Relaxed crystal structures

Sr2Mn2O5 (Pbam), relaxed in HSE06:
{"group": "Pbam", "cell": {"a": 5.526, "b": 10.759, "c": 3.794}, "sites": [["Sr", "4g", 0.2126, 0.1364, 0], ["Mn", "4h", 0.2407, 0.3791, 0.5], ["O", "2b", 0, 0, 0.5], ["O", "4g", 0.2154, 0.3962, 0], ["O", "4h", 0.0272, 0.7261, 0.5]]}
